Relaxed structures: Fd-3m MgSc2S4(100) on Pnma BaCO3(101)

2 cells of MgSc2S4(100) on 2 of BaCO3(101), with [010] along [010]; the film is strained by +2.5% and +0.1% in the plane and −1.7% along its normal. The learned potential PET-MAD placed the film on the substrate, for up to three pairs of terminations. DFT then relaxed up to 6 Å on each side of the interface, with the rest of the substrate held and the rest of the film rigid, and the same atoms of each slab alone.

The interface (32 Ba, 32 C, 14 Mg, 96 O, 56 S and 28 Sc atoms), relaxed in r2SCAN+rVV10:
258
Lattice="10.6455 0 0 0 10.9029 0 0 0 53.76" pbc="T T F"
O 2.86 10.708 7.099
O 5.108 10.702 7.11
O 8.183 10.708 7.099
O 10.431 10.702 7.11
C 3.984 0.339 7.399
C 9.306 0.339 7.399
Ba 1.323 2.091 7.464
Ba 6.646 2.091 7.464
O 0.213 4.519 7.915
O 2.439 4.506 7.93
O 5.535 4.519 7.915
O 7.762 4.506 7.93
O 3.985 1.497 8.011
O 9.307 1.497 8.011
C 1.327 5.086 8.189
C 6.65 5.086 8.189
Ba 1.328 8.829 8.205
Ba 6.651 8.829 8.205
O 1.331 6.248 8.788
O 6.654 6.248 8.788
O 3.989 8.286 9.052
O 9.312 8.286 9.052
Ba 3.989 5.659 9.814
Ba 9.312 5.659 9.814
C 3.989 9.294 9.848
C 9.312 9.294 9.848
O 1.33 2.111 10.084
O 6.653 2.111 10.084
O 2.875 9.822 10.228
O 5.105 9.817 10.233
O 8.197 9.822 10.228
O 10.428 9.817 10.233
Ba 3.992 1.452 10.792
Ba 9.315 1.452 10.792
C 1.33 3.216 10.761
C 6.653 3.216 10.761
O 2.446 3.745 11.118
O 7.769 3.745 11.118
O 0.215 3.75 11.111
O 5.538 3.75 11.111
O 2.871 7.011 12.132
O 5.113 7.011 12.132
O 8.194 7.011 12.132
O 10.436 7.011 12.132
C 3.992 7.542 12.504
C 9.315 7.542 12.504
Ba 1.331 9.323 12.455
Ba 6.653 9.323 12.455
O 0.21 0.952 12.996
O 2.452 0.952 12.996
O 5.532 0.952 12.996
O 7.774 0.952 12.996
O 3.992 8.628 13.208
O 9.315 8.628 13.208
Ba 1.331 5.095 13.316
Ba 6.653 5.095 13.316
C 1.331 1.482 13.37
C 6.653 1.482 13.37
O 1.331 2.512 14.154
O 6.653 2.512 14.154
O 3.992 4.622 14.224
O 9.315 4.622 14.224
C 3.992 5.652 15.008
C 9.315 5.652 15.008
Ba 3.992 2.038 15.062
Ba 9.315 2.038 15.062
O 1.331 9.408 15.17
O 6.653 9.408 15.17
O 2.871 6.181 15.382
O 5.113 6.181 15.382
O 8.194 6.181 15.382
O 10.436 6.181 15.382
Ba 3.992 8.714 15.923
Ba 9.315 8.714 15.923
C 1.331 10.495 15.873
C 6.653 10.495 15.873
O 0.21 0.122 16.246
O 2.452 0.122 16.246
O 5.532 0.122 16.246
O 7.774 0.122 16.246
O 2.871 3.404 17.262
O 5.113 3.404 17.262
O 8.194 3.404 17.262
O 10.436 3.404 17.262
C 3.992 3.935 17.634
C 9.315 3.935 17.634
Ba 1.331 5.716 17.585
Ba 6.653 5.716 17.585
O 0.21 8.248 18.126
O 2.452 8.248 18.126
O 5.532 8.248 18.126
O 7.774 8.248 18.126
O 3.992 5.021 18.338
O 9.315 5.021 18.338
Ba 1.331 1.488 18.446
Ba 6.653 1.488 18.446
C 1.331 8.778 18.5
C 6.653 8.778 18.5
O 1.331 9.807 19.284
O 6.653 9.807 19.284
O 3.992 1.014 19.354
O 9.315 1.014 19.354
C 3.992 2.044 20.138
C 9.315 2.044 20.138
Ba 3.992 9.334 20.192
Ba 9.315 9.334 20.192
O 1.331 5.801 20.3
O 6.653 5.801 20.3
O 2.871 2.574 20.512
O 5.113 2.574 20.512
O 8.194 2.574 20.512
O 10.436 2.574 20.512
C 1.331 6.887 21.003
C 6.653 6.887 21.003
Ba 3.992 5.106 21.053
Ba 9.315 5.106 21.053
O 0.215 7.412 21.38
O 2.447 7.413 21.378
O 5.538 7.414 21.377
O 7.769 7.412 21.38
O 2.86 10.646 22.406
O 10.443 10.64 22.421
O 5.089 10.591 22.514
O 8.212 10.592 22.49
Ba 1.327 2.076 22.62
Ba 6.657 2.023 22.708
C 9.331 0.243 22.84
C 3.967 0.25 22.835
O 5.527 4.539 23.233
O 7.768 4.55 23.217
O 0.222 4.63 23.3
O 2.463 4.638 23.317
O 3.966 1.329 23.531
O 9.325 1.309 23.554
C 6.646 5.082 23.565
Ba 6.657 8.684 23.604
C 1.339 5.156 23.687
Ba 1.34 8.745 23.704
O 6.647 6.14 24.296
O 1.328 6.169 24.482
O 4.132 8.16 24.677
O 9.187 8.194 24.654
O 1.252 2.137 25.177
O 6.655 1.986 25.305
Ba 9.2 5.612 25.411
Ba 4.113 5.616 25.476
C 4.071 9.157 25.477
C 9.257 9.191 25.452
O 10.317 9.841 25.641
O 3.04 9.865 25.599
C 1.302 3.111 25.942
C 6.671 3.093 25.99
O 8.139 9.603 26.049
O 5.172 9.495 26.144
Ba 4.079 1.336 26.291
O 5.552 3.622 26.333
O 7.803 3.602 26.306
Ba 9.277 1.328 26.357
O 2.426 3.62 26.37
O 0.219 3.625 26.488
S 6.959 6.857 27.525
Sc 6.706 9.276 27.479
S 1.632 6.315 28.04
S 6.669 0.79 28.116
Sc 1.399 3.903 28.229
S 1.504 1.414 28.295
Mg 7.253 6.099 29.75
Mg 2.117 0.518 30.356
Sc 1.713 6.571 30.45
S 7.011 9.219 30.354
Sc 6.975 0.998 30.488
S 4.354 6.387 30.518
S 9.506 0.862 30.578
S 6.848 3.76 30.641
S 9.604 6.694 30.648
S 4.372 1.351 30.722
S 1.444 9.132 30.669
S 1.735 3.989 30.751
Sc 4.326 3.929 30.942
Sc 9.514 9.264 30.861
Mg 0.105 2.47 31.918
Mg 5.555 7.962 31.93
S 1.688 0.974 33.144
Sc 4.336 1.108 33.24
S 6.872 1.228 33.161
Sc 6.983 3.83 33.222
Sc 9.608 6.543 33.202
S 1.537 6.678 33.152
Sc 1.618 9.217 33.234
S 9.514 3.979 33.303
S 7.011 6.451 33.264
S 9.667 9.134 33.311
S 4.182 9.434 33.279
S 4.405 3.707 33.371
Mg 2.923 5.23 34.54
Mg 8.246 10.681 34.54
S 4.162 1.024 35.81
Sc 1.589 1.143 35.847
Sc 9.572 3.867 35.845
S 7.002 3.988 35.803
S 9.485 6.476 35.81
Sc 6.912 6.594 35.847
Sc 4.25 9.318 35.845
S 1.679 9.439 35.803
S 9.665 1.262 35.886
S 1.5 3.749 35.883
S 4.342 6.713 35.886
S 6.823 9.201 35.883
Mg 5.587 2.506 37.152
Mg 0.264 7.957 37.152
S 1.514 1.273 38.421
S 9.656 3.739 38.418
S 6.837 6.725 38.421
S 4.333 9.191 38.418
S 6.996 1.012 38.498
Sc 9.577 1.143 38.462
Sc 1.595 3.868 38.454
S 4.177 4 38.496
S 1.673 6.463 38.498
Sc 4.254 6.595 38.462
Sc 6.918 9.319 38.454
S 9.5 9.451 38.496
Mg 8.246 5.23 39.766
Mg 2.923 10.681 39.766
S 9.432 0.973 41.003
S 6.913 3.619 41.016
Sc 4.293 3.816 41.026
S 1.698 3.953 41.018
S 4.109 6.425 41.003
S 1.59 9.07 41.016
Sc 9.615 9.268 41.026
S 7.021 9.404 41.018
Sc 6.849 1.034 41.144
Sc 1.527 6.486 41.144
S 4.285 1.234 41.254
S 9.608 6.686 41.254
Mg 0.124 2.567 42.207
Mg 5.447 8.018 42.207
S 1.561 0.911 43.467
Sc 7.096 3.77 43.466
S 4.566 3.911 43.496
S 6.883 6.363 43.467
Sc 1.773 9.222 43.466
S 9.889 9.363 43.496
S 6.763 1.252 43.803
S 1.44 6.703 43.803
Sc 4.034 1.49 43.918
Sc 9.357 6.941 43.918
S 9.63 3.923 43.993
S 4.307 9.374 43.993
Mg 3.157 5.094 45.182
Mg 8.48 10.545 45.182
Sc 0.508 2.218 45.384
Sc 5.831 7.67 45.384
S 2.833 2.735 45.93
S 8.156 8.187 45.93
S 9.814 0.862 46.669
S 4.491 6.313 46.669

The strained slab of Fd-3m MgSc2S4(100) alone (14 Mg, 56 S and 28 Sc atoms), relaxed in r2SCAN+rVV10:
98
Lattice="10.6455 0 0 0 10.9029 0 0 0 33.6" pbc="T T F"
S 1.99 1.792 7.303
S 7.155 6.894 7.461
S 1.732 6.03 7.68
S 5.349 10.624 8.021
Sc 1.137 3.772 8.101
Sc 5.692 8.28 8.587
Mg 3.011 0.203 8.727
Mg 7.668 5.77 9.43
S 9.266 0.913 9.987
Sc 1.67 6.657 10.01
Sc 6.651 0.764 10.057
S 4.358 6.595 10.131
S 6.78 3.644 10.223
S 1.553 9.31 10.154
S 9.734 6.753 10.309
Sc 9.627 9.374 10.416
S 4.186 1.489 10.466
S 1.669 3.998 10.479
Sc 4.274 3.983 10.517
S 7.06 9.16 10.524
Mg 0.102 2.26 11.472
Mg 5.526 7.813 11.902
S 6.826 1.163 12.725
S 1.629 6.738 12.742
Sc 7.036 3.737 12.838
Sc 1.657 9.318 12.818
S 1.654 1.005 12.925
Sc 4.264 1.176 12.919
S 9.566 3.926 12.896
S 7.118 6.344 12.914
Sc 9.723 6.539 12.86
S 9.736 9.175 12.886
S 4.183 9.495 12.934
S 4.449 3.793 12.955
Mg 2.933 5.219 14.174
Mg 8.256 10.67 14.174
S 4.172 1.013 15.443
S 7.012 3.977 15.436
S 9.495 6.465 15.443
S 1.689 9.428 15.436
Sc 1.599 1.131 15.481
S 9.675 1.251 15.519
S 1.51 3.738 15.517
Sc 9.582 3.856 15.478
Sc 6.922 6.583 15.481
S 4.352 6.702 15.519
S 6.832 9.19 15.517
Sc 4.26 9.307 15.478
Mg 5.597 2.494 16.785
Mg 0.274 7.946 16.785
S 7.006 1.001 18.132
Sc 9.587 1.132 18.095
S 1.524 1.262 18.055
S 9.666 3.728 18.051
Sc 1.605 3.857 18.088
S 4.187 3.989 18.13
S 1.683 6.452 18.132
Sc 4.264 6.583 18.095
S 6.847 6.713 18.055
S 4.343 9.18 18.051
Sc 6.928 9.308 18.088
S 9.51 9.44 18.13
Mg 8.256 5.219 19.399
Mg 2.933 10.67 19.399
S 9.442 0.962 20.637
S 6.923 3.607 20.65
S 4.119 6.413 20.637
S 1.6 9.059 20.65
Sc 4.302 3.805 20.66
S 1.708 3.941 20.652
Sc 9.625 9.257 20.66
S 7.031 9.393 20.652
Sc 6.859 1.023 20.777
Sc 1.537 6.474 20.777
S 4.295 1.223 20.887
S 9.618 6.675 20.887
Mg 0.134 2.556 21.841
Mg 5.457 8.007 21.841
S 1.571 0.9 23.1
Sc 7.106 3.759 23.1
S 4.576 3.9 23.13
S 6.893 6.351 23.1
Sc 1.783 9.211 23.1
S 9.899 9.352 23.13
S 6.773 1.24 23.437
S 1.45 6.692 23.437
Sc 4.044 1.479 23.551
S 9.64 3.911 23.627
Sc 9.367 6.93 23.551
S 4.317 9.363 23.627
Mg 3.167 5.082 24.815
Mg 8.49 10.534 24.815
Sc 0.518 2.207 25.017
Sc 5.841 7.659 25.017
S 2.843 2.724 25.564
S 8.166 8.175 25.564
S 9.824 0.851 26.302
S 4.501 6.302 26.302
